Relaxed structures from a DFT study of N on C's site at the coherent twin boundary on (111) in C (Fd-3m)

They can include metastable forms and reference structures, such as a clean host or a free molecule. Learned potentials proposed many of the starting structures, and made any amorphous part.

A guest at one site (C431N, charge +1), relaxed in r2SCAN:
432
Lattice="7.5515 -4.3599 0 0 8.7197 0 0 0 37.0507" pbc="T T T"
C 3.776 -2.18 1.512
C 6.29 -2.185 1.509
N 0.001 0 1.513
C 2.516 0.005 1.509
C 5.035 0 1.511
C 1.263 2.175 1.509
C 3.777 2.18 1.512
C 6.299 2.179 1.509
C 0.001 4.359 1.512
C 2.518 4.36 1.511
C 5.037 4.365 1.509
C 1.253 6.539 1.509
C 5.034 -2.906 2.03
C 1.272 -0.734 2.034
C 3.775 -0.728 2.03
C 6.295 -0.727 2.03
C 0.001 1.468 2.034
C 2.519 1.454 2.03
C 5.034 1.455 2.03
C 1.257 3.633 2.03
C 3.777 3.631 2.03
C 6.281 3.626 2.034
C 0.001 5.811 2.03
C 2.519 5.815 2.03
C 5.034 -2.906 3.57
C 1.253 -0.723 3.571
C 3.776 -0.726 3.569
C 6.293 -0.727 3.569
C 0 1.447 3.571
C 2.519 1.454 3.57
C 5.035 1.453 3.569
C 1.26 3.633 3.569
C 3.776 3.634 3.569
C 6.299 3.636 3.571
C 0.001 5.812 3.57
C 2.517 5.813 3.569
C 6.292 -3.632 4.085
C 2.519 -1.454 4.081
C 5.035 -1.453 4.085
C 1.261 0.728 4.085
C 3.777 0.727 4.085
C 6.293 0.726 4.085
C 0.001 2.908 4.081
C 2.518 2.907 4.085
C 5.033 2.906 4.081
C 1.259 5.086 4.085
C 3.776 5.086 4.085
C 0 7.264 4.085
C 6.294 -3.633 5.627
C 2.516 -1.452 5.624
C 5.034 -1.453 5.625
C 1.259 0.727 5.627
C 3.777 0.727 5.625
C 6.293 0.726 5.625
C 0 2.905 5.624
C 2.518 2.907 5.625
C 5.036 2.908 5.624
C 1.259 5.086 5.625
C 3.776 5.087 5.625
C 0 7.267 5.627
C 3.776 -2.18 6.138
C 6.293 -2.18 6.139
C 0 0 6.14
C 2.518 0 6.139
C 5.035 0 6.139
C 1.259 2.18 6.139
C 3.777 2.18 6.138
C 6.294 2.18 6.139
C 0 4.359 6.138
C 2.518 4.36 6.139
C 5.035 4.36 6.139
C 1.259 6.54 6.139
C 3.776 -2.18 7.679
C 6.293 -2.18 7.679
C 0 0 7.68
C 2.518 0 7.679
C 5.035 0 7.679
C 1.259 2.18 7.679
C 3.777 2.18 7.679
C 6.293 2.18 7.679
C 0 4.359 7.679
C 2.518 4.36 7.679
C 5.035 4.36 7.679
C 1.259 6.54 7.679
C 5.035 -2.906 8.196
C 1.259 -0.727 8.196
C 3.776 -0.727 8.196
C 6.293 -0.727 8.196
C 0 1.453 8.196
C 2.518 1.453 8.196
C 5.035 1.453 8.196
C 1.259 3.633 8.196
C 3.776 3.633 8.196
C 6.293 3.633 8.196
C 0 5.813 8.196
C 2.517 5.813 8.196
C 5.035 -2.907 9.762
C 1.259 -0.727 9.762
C 3.776 -0.727 9.762
C 6.293 -0.727 9.762
C 0 1.453 9.762
C 2.518 1.453 9.762
C 5.035 1.453 9.762
C 1.259 3.633 9.762
C 3.776 3.633 9.762
C 6.293 3.633 9.762
C 0 5.813 9.762
C 2.518 5.813 9.762
C 3.776 -2.18 10.279
C 6.293 -2.18 10.279
C 0 0 10.279
C 2.518 0 10.279
C 5.035 0 10.279
C 1.259 2.18 10.279
C 3.776 2.18 10.279
C 6.293 2.18 10.279
C 0 4.36 10.279
C 2.518 4.36 10.279
C 5.035 4.36 10.279
C 1.259 6.54 10.279
C 3.776 -2.18 11.819
C 6.293 -2.18 11.819
C 0 0 11.819
C 2.518 0 11.819
C 5.035 0 11.819
C 1.259 2.18 11.819
C 3.776 2.18 11.819
C 6.293 2.18 11.819
C 0 4.36 11.819
C 2.518 4.36 11.819
C 5.035 4.36 11.819
C 1.259 6.54 11.819
C 6.293 -3.633 12.333
C 2.518 -1.453 12.332
C 5.035 -1.453 12.332
C 1.259 0.727 12.333
C 3.776 0.727 12.332
C 6.293 0.727 12.332
C 0 2.907 12.332
C 2.518 2.907 12.332
C 5.035 2.907 12.332
C 1.259 5.086 12.332
C 3.776 5.086 12.332
C 0 7.266 12.333
C 6.293 -3.633 13.874
C 2.518 -1.453 13.874
C 5.035 -1.453 13.874
C 1.259 0.727 13.874
C 3.776 0.727 13.874
C 6.293 0.727 13.874
C 0 2.907 13.874
C 2.518 2.907 13.874
C 5.035 2.907 13.874
C 1.259 5.086 13.874
C 3.776 5.086 13.874
C 0 7.266 13.874
C 5.035 -2.907 14.387
C 1.259 -0.727 14.387
C 3.776 -0.727 14.387
C 6.293 -0.727 14.387
C 0 1.453 14.387
C 2.518 1.453 14.387
C 5.035 1.453 14.387
C 1.259 3.633 14.387
C 3.776 3.633 14.387
C 6.293 3.633 14.387
C 0 5.813 14.387
C 2.518 5.813 14.387
C 5.035 -2.907 15.929
C 1.259 -0.727 15.929
C 3.776 -0.727 15.929
C 6.293 -0.727 15.929
C 0 1.453 15.929
C 2.518 1.453 15.929
C 5.035 1.453 15.929
C 1.259 3.633 15.929
C 3.776 3.633 15.929
C 6.293 3.633 15.929
C 0 5.813 15.929
C 2.518 5.813 15.929
C 3.776 -2.18 16.442
C 6.293 -2.18 16.442
C 0 0 16.442
C 2.518 0 16.442
C 5.035 0 16.442
C 1.259 2.18 16.442
C 3.776 2.18 16.442
C 6.293 2.18 16.442
C 0 4.36 16.442
C 2.518 4.36 16.442
C 5.035 4.36 16.442
C 1.259 6.54 16.442
C 3.776 -2.18 17.984
C 6.293 -2.18 17.984
C 0 0 17.984
C 2.518 0 17.984
C 5.035 0 17.984
C 1.259 2.18 17.984
C 3.776 2.18 17.984
C 6.293 2.18 17.984
C 0 4.36 17.984
C 2.518 4.36 17.984
C 5.035 4.36 17.984
C 1.259 6.54 17.984
C 6.293 -3.633 18.497
C 2.518 -1.453 18.497
C 5.035 -1.453 18.497
C 1.259 0.726 18.497
C 3.776 0.726 18.497
C 6.293 0.726 18.497
C 0 2.906 18.497
C 2.518 2.906 18.497
C 5.035 2.906 18.497
C 1.259 5.086 18.497
C 3.776 5.086 18.497
C 0 7.266 18.497
C 6.293 -3.633 20.039
C 2.518 -1.453 20.039
C 5.035 -1.453 20.039
C 1.259 0.726 20.039
C 3.776 0.726 20.039
C 6.293 0.726 20.039
C 0.001 2.906 20.039
C 2.518 2.906 20.039
C 5.035 2.906 20.039
C 1.259 5.086 20.039
C 3.776 5.086 20.039
C 0.001 7.266 20.039
C 5.035 -2.907 20.552
C 1.259 -0.727 20.552
C 3.776 -0.727 20.552
C 6.293 -0.727 20.552
C 0.001 1.453 20.552
C 2.518 1.453 20.552
C 5.035 1.453 20.552
C 1.259 3.633 20.552
C 3.776 3.633 20.552
C 6.293 3.633 20.552
C 0.001 5.813 20.552
C 2.518 5.813 20.552
C 5.035 -2.907 22.094
C 1.259 -0.727 22.094
C 3.776 -0.727 22.094
C 6.293 -0.727 22.094
C 0.001 1.453 22.094
C 2.518 1.453 22.094
C 5.035 1.453 22.094
C 1.259 3.633 22.094
C 3.776 3.633 22.094
C 6.293 3.633 22.094
C 0.001 5.813 22.094
C 2.518 5.813 22.094
C 3.776 -2.18 22.607
C 6.293 -2.18 22.607
C 0.001 0 22.607
C 2.518 0 22.607
C 5.035 0 22.607
C 1.259 2.18 22.607
C 3.776 2.18 22.607
C 6.293 2.18 22.607
C 0.001 4.36 22.607
C 2.518 4.36 22.607
C 5.035 4.36 22.607
C 1.259 6.54 22.607
C 3.776 -2.18 24.148
C 6.293 -2.18 24.148
C 0.001 0 24.148
C 2.518 0 24.148
C 5.035 0 24.148
C 1.259 2.18 24.148
C 3.776 2.18 24.148
C 6.293 2.18 24.148
C 0.001 4.36 24.148
C 2.518 4.36 24.148
C 5.035 4.36 24.148
C 1.259 6.539 24.148
C 6.293 -3.634 24.662
C 2.518 -1.454 24.662
C 5.035 -1.454 24.662
C 1.259 0.726 24.662
C 3.776 0.726 24.662
C 6.293 0.726 24.662
C 0.001 2.906 24.662
C 2.518 2.906 24.662
C 5.035 2.906 24.662
C 1.259 5.086 24.662
C 3.776 5.086 24.662
C 0.001 7.266 24.662
C 6.293 -3.634 26.202
C 2.518 -1.454 26.202
C 5.035 -1.454 26.202
C 1.259 0.726 26.202
C 3.776 0.726 26.202
C 6.293 0.726 26.202
C 0.001 2.906 26.202
C 2.518 2.906 26.202
C 5.035 2.906 26.202
C 1.259 5.086 26.202
C 3.776 5.086 26.202
C 0.001 7.266 26.202
C 5.035 -2.907 26.719
C 1.259 -0.727 26.719
C 3.776 -0.727 26.719
C 6.293 -0.727 26.719
C 0.001 1.453 26.719
C 2.518 1.453 26.719
C 5.035 1.453 26.719
C 1.259 3.633 26.719
C 3.776 3.633 26.719
C 6.293 3.633 26.719
C 0.001 5.813 26.719
C 2.518 5.813 26.719
C 5.035 -2.907 28.285
C 1.259 -0.727 28.285
C 3.776 -0.727 28.285
C 6.294 -0.727 28.285
C 0.001 1.453 28.285
C 2.518 1.453 28.285
C 5.035 1.453 28.285
C 1.259 3.633 28.285
C 3.776 3.633 28.285
C 6.293 3.633 28.285
C 0.001 5.813 28.285
C 2.518 5.813 28.285
C 6.293 -3.634 28.802
C 2.518 -1.454 28.802
C 5.035 -1.454 28.802
C 1.259 0.726 28.802
C 3.776 0.726 28.802
C 6.294 0.726 28.802
C 0.001 2.906 28.802
C 2.518 2.906 28.802
C 5.035 2.906 28.802
C 1.259 5.086 28.802
C 3.776 5.086 28.802
C 0.001 7.266 28.802
C 6.293 -3.634 30.342
C 2.518 -1.454 30.342
C 5.035 -1.454 30.342
C 1.259 0.726 30.342
C 3.776 0.726 30.342
C 6.293 0.726 30.342
C 0.001 2.906 30.342
C 2.518 2.906 30.342
C 5.035 2.906 30.342
C 1.259 5.086 30.342
C 3.776 5.086 30.342
C 0.001 7.266 30.342
C 3.777 -2.18 30.856
C 6.294 -2.18 30.855
C 0.001 0 30.855
C 2.518 0 30.855
C 5.035 0 30.855
C 1.259 2.18 30.855
C 3.776 2.179 30.856
C 6.293 2.18 30.855
C 0.001 4.36 30.856
C 2.518 4.359 30.855
C 5.035 4.359 30.855
C 1.259 6.539 30.855
C 3.777 -2.18 32.397
C 6.294 -2.18 32.397
C 0.001 0 32.396
C 2.518 0 32.397
C 5.035 0 32.397
C 1.259 2.18 32.397
C 3.776 2.179 32.397
C 6.293 2.18 32.397
C 0.001 4.36 32.397
C 2.518 4.36 32.397
C 5.035 4.359 32.397
C 1.259 6.539 32.397
C 5.036 -2.907 32.911
C 1.259 -0.727 32.91
C 3.777 -0.727 32.91
C 6.294 -0.727 32.91
C 0.001 1.453 32.91
C 2.517 1.452 32.911
C 5.035 1.453 32.91
C 1.259 3.633 32.91
C 3.776 3.633 32.91
C 6.294 3.633 32.91
C 0.001 5.814 32.911
C 2.518 5.813 32.91
C 5.035 -2.907 34.454
C 1.26 -0.727 34.452
C 3.777 -0.727 34.452
C 6.293 -0.727 34.452
C 0.001 1.453 34.452
C 2.518 1.453 34.454
C 5.035 1.453 34.452
C 1.259 3.633 34.452
C 3.776 3.633 34.452
C 6.293 3.633 34.452
C 0.001 5.813 34.454
C 2.518 5.813 34.452
C 6.296 -3.635 34.965
C 2.518 -1.454 34.965
C 5.035 -1.453 34.966
C 1.257 0.725 34.965
C 3.776 0.726 34.966
C 6.293 0.727 34.966
C 0.001 2.907 34.965
C 2.517 2.906 34.966
C 5.034 2.906 34.965
C 1.259 5.087 34.966
C 3.776 5.086 34.966
C 0.001 7.269 34.965
C 6.29 -3.631 36.513
C 2.519 -1.454 36.506
C 5.034 -1.453 36.507
C 1.263 0.728 36.513
C 3.777 0.727 36.507
C 6.294 0.725 36.507
C 0.001 2.907 36.506
C 2.519 2.907 36.507
C 5.034 2.906 36.506
C 1.259 5.085 36.507
C 3.776 5.087 36.507
C 0.001 7.262 36.513
C 3.776 -2.18 37.022
C 6.294 -2.178 37.021
C 0.001 0 37.005
C 2.519 -0.002 37.021
C 5.035 0 37.022
C 1.259 2.182 37.021
C 3.776 2.18 37.022
C 6.292 2.179 37.021
C 0.001 4.36 37.022
C 2.518 4.36 37.022
C 5.034 4.358 37.021
C 1.261 6.539 37.021

A guest at one site (C431N, charge +1), relaxed in r2SCAN:
432
Lattice="7.5515 -4.3599 0 0 8.7197 0 0 0 37.0507" pbc="T T T"
C 3.776 -2.18 1.514
C 6.292 -2.179 1.515
C 0.001 0 1.531
C 2.519 0.002 1.515
C 5.035 0 1.514
C 1.261 2.181 1.515
C 3.776 2.18 1.514
C 6.294 2.178 1.515
C 0 4.36 1.514
C 2.518 4.36 1.514
C 5.034 4.361 1.515
C 1.258 6.538 1.515
C 5.034 -2.906 2.03
C 1.262 -0.728 2.023
C 3.777 -0.727 2.029
C 6.293 -0.726 2.029
C 0 1.457 2.023
C 2.519 1.454 2.03
C 5.034 1.453 2.029
C 1.259 3.634 2.029
C 3.775 3.633 2.029
C 6.29 3.631 2.023
C 0 5.812 2.03
C 2.518 5.813 2.029
C 5.034 -2.906 3.571
C 1.256 -0.725 3.571
C 3.776 -0.726 3.57
C 6.293 -0.727 3.57
C 0 1.45 3.571
C 2.518 1.454 3.571
C 5.035 1.453 3.57
C 1.259 3.633 3.57
C 3.776 3.634 3.57
C 6.296 3.635 3.571
C 0 5.813 3.571
C 2.517 5.813 3.57
C 6.293 -3.633 4.084
C 2.517 -1.453 4.082
C 5.035 -1.453 4.084
C 1.259 0.727 4.084
C 3.776 0.727 4.084
C 6.293 0.727 4.084
C 0 2.907 4.082
C 2.518 2.907 4.084
C 5.035 2.907 4.082
C 1.259 5.086 4.084
C 3.776 5.087 4.084
C 0 7.266 4.084
C 6.293 -3.633 5.626
C 2.517 -1.453 5.625
C 5.035 -1.453 5.625
C 1.259 0.727 5.626
C 3.776 0.727 5.625
C 6.293 0.727 5.625
C 0 2.906 5.625
C 2.518 2.907 5.625
C 5.036 2.907 5.625
C 1.259 5.086 5.625
C 3.776 5.087 5.625
C 0 7.267 5.626
C 3.776 -2.18 6.139
C 6.293 -2.18 6.139
C 0 0 6.14
C 2.518 0 6.139
C 5.035 0 6.139
C 1.259 2.18 6.139
C 3.776 2.18 6.139
C 6.293 2.18 6.139
C 0 4.36 6.139
C 2.518 4.36 6.139
C 5.035 4.36 6.139
C 1.259 6.54 6.139
C 3.776 -2.18 7.679
C 6.293 -2.18 7.679
C 0 0 7.68
C 2.518 0 7.679
C 5.035 0 7.679
C 1.259 2.18 7.679
C 3.776 2.18 7.679
C 6.293 2.18 7.679
C 0 4.36 7.679
C 2.518 4.36 7.679
C 5.035 4.36 7.679
C 1.259 6.54 7.679
C 5.035 -2.906 8.196
C 1.259 -0.726 8.196
C 3.776 -0.726 8.196
C 6.293 -0.727 8.196
C 0 1.453 8.196
C 2.518 1.454 8.196
C 5.035 1.453 8.196
C 1.259 3.633 8.196
C 3.776 3.633 8.196
C 6.293 3.633 8.196
C 0 5.813 8.196
C 2.518 5.813 8.196
C 5.035 -2.906 9.762
C 1.259 -0.726 9.762
C 3.776 -0.726 9.762
C 6.293 -0.727 9.762
C 0 1.453 9.762
C 2.518 1.453 9.762
C 5.035 1.453 9.762
C 1.259 3.633 9.762
C 3.776 3.633 9.762
C 6.293 3.633 9.762
C 0 5.813 9.762
C 2.518 5.813 9.762
C 3.776 -2.18 10.279
C 6.293 -2.18 10.279
C 0 0 10.279
C 2.518 0 10.279
C 5.035 0 10.279
C 1.259 2.18 10.279
C 3.776 2.18 10.279
C 6.293 2.18 10.279
C 0 4.36 10.279
C 2.518 4.36 10.279
C 5.035 4.36 10.279
C 1.259 6.54 10.279
C 3.776 -2.18 11.819
C 6.293 -2.18 11.819
C 0 0 11.819
C 2.518 0 11.819
C 5.035 0 11.819
C 1.259 2.18 11.819
C 3.776 2.18 11.819
C 6.293 2.18 11.819
C 0 4.36 11.819
C 2.518 4.36 11.819
C 5.035 4.36 11.819
C 1.259 6.54 11.819
C 6.293 -3.633 12.332
C 2.518 -1.453 12.332
C 5.035 -1.453 12.332
C 1.259 0.727 12.332
C 3.776 0.727 12.332
C 6.293 0.727 12.332
C 0 2.907 12.332
C 2.518 2.907 12.332
C 5.035 2.907 12.332
C 1.259 5.087 12.332
C 3.776 5.087 12.332
C 0 7.267 12.332
C 6.293 -3.633 13.874
C 2.518 -1.453 13.874
C 5.035 -1.453 13.874
C 1.259 0.727 13.874
C 3.776 0.727 13.874
C 6.293 0.727 13.874
C 0 2.907 13.874
C 2.518 2.907 13.874
C 5.035 2.907 13.874
C 1.259 5.087 13.874
C 3.776 5.087 13.874
C 0 7.267 13.874
C 5.035 -2.907 14.387
C 1.259 -0.727 14.387
C 3.776 -0.727 14.387
C 6.293 -0.727 14.387
C 0 1.453 14.387
C 2.518 1.453 14.387
C 5.035 1.453 14.387
C 1.259 3.633 14.387
C 3.776 3.633 14.387
C 6.293 3.633 14.387
C 0 5.813 14.387
C 2.518 5.813 14.387
C 5.035 -2.907 15.929
C 1.259 -0.727 15.929
C 3.776 -0.727 15.929
C 6.293 -0.727 15.929
C 0 1.453 15.929
C 2.518 1.453 15.929
C 5.035 1.453 15.929
C 1.259 3.633 15.929
C 3.776 3.633 15.929
C 6.293 3.633 15.929
C 0 5.813 15.929
C 2.518 5.813 15.929
C 3.776 -2.18 16.442
C 6.293 -2.18 16.442
C 0 0 16.442
C 2.518 0 16.442
C 5.035 0 16.442
C 1.259 2.18 16.442
C 3.776 2.18 16.442
C 6.293 2.18 16.442
C 0 4.36 16.442
C 2.518 4.36 16.442
C 5.035 4.36 16.442
C 1.259 6.54 16.442
C 3.776 -2.18 17.984
C 6.293 -2.18 17.984
C 0 0 17.984
C 2.518 0 17.984
C 5.035 0 17.984
C 1.259 2.18 17.984
C 3.776 2.18 17.984
C 6.293 2.18 17.984
C 0 4.36 17.984
C 2.518 4.36 17.984
C 5.035 4.36 17.984
C 1.259 6.54 17.984
C 6.293 -3.633 18.497
C 2.518 -1.453 18.497
C 5.035 -1.453 18.497
C 1.259 0.727 18.497
C 3.776 0.727 18.497
C 6.293 0.727 18.497
C 0 2.907 18.497
C 2.518 2.907 18.497
C 5.035 2.907 18.497
C 1.259 5.086 18.497
C 3.776 5.086 18.497
C 0 7.266 18.497
C 6.293 -3.633 20.038
C 2.518 -1.453 20.038
C 5.035 -1.453 20.038
C 1.259 0.727 20.038
C 3.776 0.727 20.038
C 6.293 0.727 20.038
C 0 2.906 20.038
C 2.518 2.906 20.038
C 5.035 2.906 20.038
C 1.259 5.086 20.038
C 3.776 5.086 20.038
C 0 7.266 20.038
C 5.035 -2.907 20.552
C 1.259 -0.727 20.552
C 3.776 -0.727 20.552
C 6.293 -0.727 20.552
C 0 1.453 20.552
C 2.518 1.453 20.552
C 5.035 1.453 20.552
C 1.259 3.633 20.552
C 3.776 3.633 20.552
C 6.293 3.633 20.552
C 0 5.813 20.552
C 2.518 5.813 20.552
C 5.035 -2.907 22.093
C 1.259 -0.727 22.093
C 3.776 -0.727 22.093
C 6.293 -0.727 22.093
C 0 1.453 22.093
C 2.518 1.453 22.093
C 5.035 1.453 22.093
C 1.259 3.633 22.093
C 3.776 3.633 22.093
C 6.293 3.633 22.093
C 0 5.813 22.093
C 2.518 5.813 22.093
C 3.776 -2.18 22.607
C 6.293 -2.18 22.607
C 0 0 22.607
C 2.518 0 22.607
C 5.035 0 22.607
C 1.259 2.18 22.607
C 3.776 2.18 22.607
C 6.293 2.18 22.607
C 0 4.36 22.607
C 2.518 4.36 22.607
C 5.035 4.36 22.607
C 1.259 6.54 22.607
C 3.776 -2.18 24.148
C 6.293 -2.18 24.148
C 0 0 24.148
C 2.518 0 24.148
C 5.035 0 24.148
C 1.259 2.18 24.148
C 3.776 2.18 24.148
C 6.293 2.18 24.148
C 0 4.36 24.148
C 2.518 4.36 24.148
C 5.035 4.36 24.148
C 1.259 6.54 24.148
C 6.293 -3.633 24.662
C 2.518 -1.453 24.662
C 5.035 -1.453 24.662
C 1.259 0.726 24.662
C 3.776 0.726 24.662
C 6.293 0.726 24.662
C 0 2.906 24.662
C 2.518 2.906 24.662
C 5.035 2.906 24.662
C 1.259 5.086 24.662
C 3.776 5.086 24.662
C 0 7.266 24.662
C 6.293 -3.633 26.202
C 2.518 -1.453 26.202
C 5.035 -1.453 26.202
C 1.259 0.726 26.202
C 3.776 0.726 26.202
C 6.293 0.726 26.202
C 0 2.906 26.202
C 2.518 2.906 26.202
C 5.035 2.906 26.202
C 1.259 5.086 26.202
C 3.776 5.086 26.202
C 0 7.266 26.202
C 5.035 -2.907 26.719
C 1.259 -0.727 26.719
C 3.776 -0.727 26.719
C 6.293 -0.727 26.719
C 0 1.453 26.719
C 2.518 1.453 26.719
C 5.035 1.453 26.719
C 1.259 3.633 26.719
C 3.776 3.633 26.719
C 6.293 3.633 26.719
C 0 5.813 26.719
C 2.518 5.813 26.719
C 5.035 -2.907 28.284
C 1.259 -0.727 28.284
C 3.776 -0.727 28.285
C 6.293 -0.727 28.284
C 0 1.453 28.284
C 2.518 1.453 28.284
C 5.035 1.453 28.285
C 1.259 3.633 28.285
C 3.776 3.633 28.284
C 6.293 3.633 28.284
C 0 5.813 28.284
C 2.518 5.813 28.285
C 6.293 -3.633 28.801
C 2.518 -1.454 28.802
C 5.035 -1.453 28.801
C 1.259 0.726 28.801
C 3.776 0.726 28.801
C 6.293 0.727 28.801
C 0 2.907 28.802
C 2.518 2.906 28.801
C 5.035 2.906 28.802
C 1.259 5.086 28.801
C 3.776 5.086 28.801
C 0 7.266 28.801
C 6.293 -3.633 30.341
C 2.518 -1.454 30.342
C 5.035 -1.453 30.342
C 1.259 0.727 30.341
C 3.776 0.726 30.342
C 6.293 0.727 30.342
C 0 2.907 30.342
C 2.517 2.906 30.342
C 5.035 2.906 30.342
C 1.259 5.086 30.342
C 3.776 5.086 30.342
C 0 7.266 30.341
C 3.777 -2.18 30.856
C 6.293 -2.18 30.855
C 0 0 30.855
C 2.518 0 30.855
C 5.035 0 30.855
C 1.259 2.18 30.855
C 3.776 2.179 30.856
C 6.293 2.18 30.855
C 0 4.36 30.856
C 2.518 4.36 30.855
C 5.035 4.36 30.855
C 1.259 6.54 30.855
C 3.777 -2.18 32.398
C 6.294 -2.18 32.397
C 0 0 32.396
C 2.518 0 32.397
C 5.035 0 32.396
C 1.259 2.18 32.397
C 3.776 2.18 32.398
C 6.293 2.18 32.397
C 0 4.36 32.398
C 2.518 4.36 32.396
C 5.035 4.36 32.397
C 1.259 6.54 32.397
C 5.036 -2.908 32.911
C 1.259 -0.727 32.909
C 3.777 -0.727 32.91
C 6.293 -0.726 32.91
C 0 1.453 32.909
C 2.516 1.452 32.911
C 5.034 1.453 32.91
C 1.259 3.634 32.91
C 3.776 3.633 32.91
C 6.293 3.633 32.909
C 0 5.815 32.911
C 2.518 5.813 32.91
C 5.033 -2.906 34.455
C 1.261 -0.728 34.451
C 3.776 -0.727 34.451
C 6.293 -0.726 34.452
C 0.001 1.455 34.451
C 2.519 1.454 34.455
C 5.035 1.453 34.452
C 1.259 3.634 34.451
C 3.776 3.633 34.452
C 6.291 3.632 34.451
C 0 5.812 34.455
C 2.518 5.813 34.452
C 6.299 -3.637 34.965
C 2.519 -1.454 34.966
C 5.035 -1.453 34.967
C 1.253 0.723 34.965
C 3.776 0.726 34.967
C 6.293 0.727 34.967
C 0 2.908 34.966
C 2.517 2.907 34.967
C 5.034 2.906 34.966
C 1.259 5.087 34.967
C 3.776 5.086 34.967
C 0 7.273 34.965
C 6.281 -3.626 36.502
C 2.519 -1.454 36.506
C 5.034 -1.455 36.506
C 1.272 0.734 36.502
C 3.775 0.728 36.506
C 6.295 0.727 36.506
C 0 2.908 36.506
C 2.519 2.905 36.506
C 5.033 2.906 36.506
C 1.257 5.087 36.506
C 3.777 5.088 36.506
C 0 7.252 36.502
C 3.777 -2.18 37.025
C 6.299 -2.179 37.027
N 0.001 0 37.023
C 2.516 -0.005 37.027
C 5.035 0 37.025
C 1.253 2.181 37.027
C 3.775 2.18 37.025
C 6.29 2.184 37.027
C 0 4.361 37.025
C 2.518 4.36 37.025
C 5.037 4.354 37.027
C 1.263 6.544 37.027
